Relaxed structures from a DFT study of gaseous BO; name: boron monoxide

They can include metastable forms and fragments. An ion may have rearranged or come apart. Learned potentials proposed many of the starting structures.

The neutral form of BO (1 B and 1 O atoms, doublet), relaxed in ωB97X-D3(BJ):
2
pbc="F F F"
B 0.393 0.451 0.059
O -0.393 -0.451 -0.059

The cation of BO (1 B and 1 O atoms, charge +1, singlet), relaxed in ωB97X-D3(BJ):
2
pbc="F F F"
B 0.368 0.463 0.042
O -0.368 -0.463 -0.042

The anion of BO (1 B and 1 O atoms, charge -1, singlet), relaxed in ωB97X-D3(BJ):
2
pbc="F F F"
B 0.402 0.469 0.025
O -0.402 -0.469 -0.025
